Relaxed point defects in Rb6MnW2O12 (C2/m)

Each is one defect in a periodic cell, named by the atoms that it adds and removes. Nearby atoms may have rearranged, and its site needn't be the most stable one. Unless it was free, the lattice is the bulk crystal's, which may come from another functional.

One O vacancy (Mn4O47Rb24W8, net moment 2 μB), relaxed in r2SCAN+U:
83
Lattice="-3.0183 9.2555 -7.0479 -3.0183 -9.2555 -7.0479 -18.8197 0 -14.06" pbc="T T T"
Mn -23.363 -0.222 -26.288
O -21.897 0.28 -25.603
O -21.825 -3.079 -23.63
O -21.793 3.177 -23.513
Rb -21.214 0.03 -22.845
O -20.264 -1.756 -20.675
O -20.277 1.603 -20.592
O -20.313 4.512 -20.612
O -20.301 -4.684 -20.525
O -20.283 7.913 -20.497
W -20.356 -3.162 -19.589
W -20.361 3.066 -19.579
Mn -13.964 -0.003 -19.536
Rb -16.065 2.985 -19.454
Rb -16.07 -3.004 -19.447
Rb -18.265 -0.046 -19.421
Rb -18.303 6.163 -19.363
Rb -18.265 -6.211 -19.183
O -15.364 0.007 -18.672
O -12.621 -0.032 -18.581
O -18.931 -3.11 -18.517
O -18.907 3.094 -18.539
O -15.317 -3.057 -16.71
O -15.391 3.153 -16.687
O -12.356 -3.12 -16.586
O -18.854 0.039 -16.528
O -12.439 2.992 -16.51
Rb -15.937 -6.263 -15.887
Rb -18.23 3.113 -15.856
Rb -15.934 6.264 -15.941
Rb -15.991 -0.11 -15.797
Rb -11.787 0.024 -15.766
W -13.877 -3.115 -15.654
Rb -18.178 -2.998 -15.722
W -13.972 3.101 -15.603
O -13.953 -7.915 -14.708
O -13.955 7.905 -14.73
O -13.977 -4.581 -14.648
O -13.922 -1.672 -14.614
O -14.141 1.671 -14.552
O -13.985 4.576 -14.609
O -10.896 -4.565 -13.552
O -10.805 -1.655 -13.595
O -10.876 1.664 -13.572
O -10.87 4.571 -13.55
O -10.895 -7.904 -13.414
O -10.904 7.917 -13.442
W -10.936 -3.092 -12.553
W -10.942 3.11 -12.536
Rb -6.679 -3.013 -12.427
Rb -13.105 -0.007 -12.367
Rb -8.803 0.015 -12.369
Rb -6.73 3.029 -12.336
Rb -8.917 6.261 -12.29
Rb -8.924 -6.226 -12.229
O -12.469 -3.025 -11.641
O -6.042 0.226 -11.586
O -12.458 3.106 -11.597
O -9.519 -3.122 -11.465
O -9.504 3.095 -11.477
O -5.961 -3.085 -9.676
O -12.236 0.021 -9.561
O -5.932 3.19 -9.629
O -9.494 -0.002 -9.479
Rb -6.538 -6.236 -8.86
Rb -6.513 6.267 -8.884
Rb -6.612 0.05 -8.774
Rb -8.786 -2.985 -8.725
Rb -8.771 3.008 -8.723
W -4.52 -3.079 -8.623
Mn -10.89 0.003 -8.613
W -4.511 3.162 -8.548
O -4.46 -7.858 -7.705
O -4.532 7.955 -7.726
O -4.572 -4.534 -7.599
O -4.591 -1.624 -7.599
O -4.6 1.697 -7.538
O -4.598 4.608 -7.516
Rb -3.654 -0.019 -5.374
O -3.06 -3.075 -4.606
O -3.051 3.048 -4.569
O -2.78 0.078 -2.554
Mn -1.434 0.05 -1.602
